Relaxed point defects in VAs2 (C2/m)

Each is one defect in a periodic cell, named by the atoms that it adds and removes. Nearby atoms may have rearranged, and its site needn't be the most stable one. Unless it was free, the lattice is the bulk crystal's, which may come from another functional.

One interstitial H atom (As24HV12), relaxed in r2SCAN with the lattice free:
37
Lattice="-0.7902 4.9451 -6.4768 9.0663 0 -0.0248 7.4859 0 -12.9784" pbc="T T T"
As 8.138 3.326 -16.454
As 10.555 3.326 -16.027
V 11.337 1.658 -14.286
V 6.805 3.326 -14.257
As 8.729 1.687 -13.656
As 13.298 3.326 -13.719
As 10.942 3.326 -12.428
As 10.759 0.02 -12.338
As 6.218 1.675 -12.313
V 12.707 1.665 -11.75
V 8.153 0.027 -11.728
V 8.112 3.326 -11.709
H 9.797 3.326 -11.227
As 13.462 0.028 -9.997
As 8.905 1.635 -9.959
As 4.404 3.326 -9.97
As 11.348 1.683 -9.55
As 6.809 0.023 -9.525
As 6.815 3.326 -9.51
V 12.127 0.048 -7.809
V 7.593 1.672 -7.768
V 3.062 3.326 -7.774
As 9.519 0.019 -7.179
As 4.996 1.682 -7.182
As 9.529 3.326 -7.185
As 7.008 0.031 -5.836
As 2.483 1.686 -5.836
As 7.013 3.326 -5.838
V 8.944 1.679 -5.251
V 4.431 0.041 -5.249
V 4.413 3.326 -5.244
As 9.695 0.071 -3.482
As 5.185 1.678 -3.495
As 3.071 0.023 -3.049
As 7.599 1.683 -3.048
V 8.383 0.034 -1.291
As 5.786 0.024 -0.706
